Relaxed structures: Sc2Pt2Ga

The outermost plane of Ga on both faces of a (100) film of Sc2Pt2Ga was replaced by Al, In or Sn. The film has 20 atoms in its cell. They relaxed, at the in-plane lattice that an earlier step gave it.

A (100) film of Sc2Pt2Ga, about 8 Å thick (on the ordered crystal's own axes), relaxed in PBEsol:
20
Lattice="5.4508 0 0 0 7.6879 0 0 0 19.3496" pbc="T T F"
Ga 0 0.001 6.325
Sc 2.725 1.589 6.646
Pt 1.274 3.845 6.634
Pt 4.177 3.845 6.634
Sc 2.725 6.1 6.646
Pt 1.419 0.001 8.56
Pt 4.032 0.001 8.56
Sc 0 2.313 8.61
Sc 0 5.376 8.61
Ga 2.725 3.845 8.681
Ga 0 0 10.668
Sc 2.725 1.532 10.739
Sc 2.725 6.157 10.739
Pt 1.306 3.844 10.789
Pt 4.145 3.844 10.789
Pt 1.452 0.001 12.715
Pt 3.999 0.001 12.715
Sc 0 2.256 12.704
Sc 0 5.433 12.704
Ga 2.725 3.844 13.025

A (100) film of Sc2Pt2Ga, about 8 Å thick (on the ordered crystal's own axes), with Al for the outermost Ga, relaxed in PBEsol:
20
Lattice="5.4508 0 0 0 7.6879 0 0 0 19.7006" pbc="T T F"
Al 0 0.001 6.55
Sc 2.725 1.599 6.815
Pt 1.272 3.844 6.813
Pt 4.179 3.844 6.813
Sc 2.725 6.09 6.815
Pt 1.419 0.001 8.718
Pt 4.032 0.001 8.718
Sc 0 2.314 8.79
Sc 0 5.375 8.79
Ga 2.725 3.845 8.863
Ga 0 0 10.837
Sc 2.725 1.531 10.91
Sc 2.725 6.158 10.91
Pt 1.307 3.844 10.982
Pt 4.144 3.844 10.982
Pt 1.454 0.001 12.888
Pt 3.997 0.001 12.888
Sc 0 2.246 12.886
Sc 0 5.443 12.886
Al 2.725 3.844 13.151

A (100) film of Sc2Pt2Ga, about 8 Å thick (on the ordered crystal's own axes), with In for the outermost Ga, relaxed in PBEsol:
20
Lattice="5.4508 0 0 0 7.6879 0 0 0 19.7006" pbc="T T F"
In 0 0.001 6.248
Sc 2.725 1.586 6.829
Pt 1.271 3.845 6.811
Pt 4.18 3.845 6.811
Sc 2.725 6.103 6.829
Pt 1.417 0.001 8.747
Pt 4.033 0.001 8.747
Sc 0 2.313 8.788
Ga 2.725 3.845 8.849
Sc 0 5.376 8.787
Ga 0 0 10.852
Sc 2.725 1.532 10.913
Sc 2.725 6.157 10.913
Pt 1.308 3.844 10.953
Pt 4.143 3.844 10.953
Pt 1.455 0.001 12.89
Pt 3.996 0.001 12.89
Sc 0 2.259 12.871
Sc 0 5.43 12.871
In 2.725 3.844 13.453

A (100) film of Sc2Pt2Ga, about 8 Å thick (on the ordered crystal's own axes), with Sn for the outermost Ga, relaxed in PBEsol:
20
Lattice="5.4508 0 0 0 7.6879 0 0 0 19.7006" pbc="T T F"
Sn 0 0.001 6.291
Pt 1.268 3.845 6.786
Pt 4.183 3.845 6.786
Sc 2.725 1.607 6.863
Sc 2.725 6.082 6.863
Pt 1.419 0.001 8.766
Pt 4.032 0.001 8.766
Sc 0 2.316 8.779
Ga 2.725 3.845 8.831
Sc 0 5.373 8.779
Ga 0 0 10.87
Sc 2.725 1.529 10.922
Pt 1.307 3.845 10.935
Pt 4.144 3.845 10.935
Sc 2.725 6.16 10.922
Sc 0 2.238 12.838
Sc 0 5.451 12.838
Pt 1.457 0.001 12.915
Pt 3.993 0.001 12.915
Sn 2.725 3.844 13.409
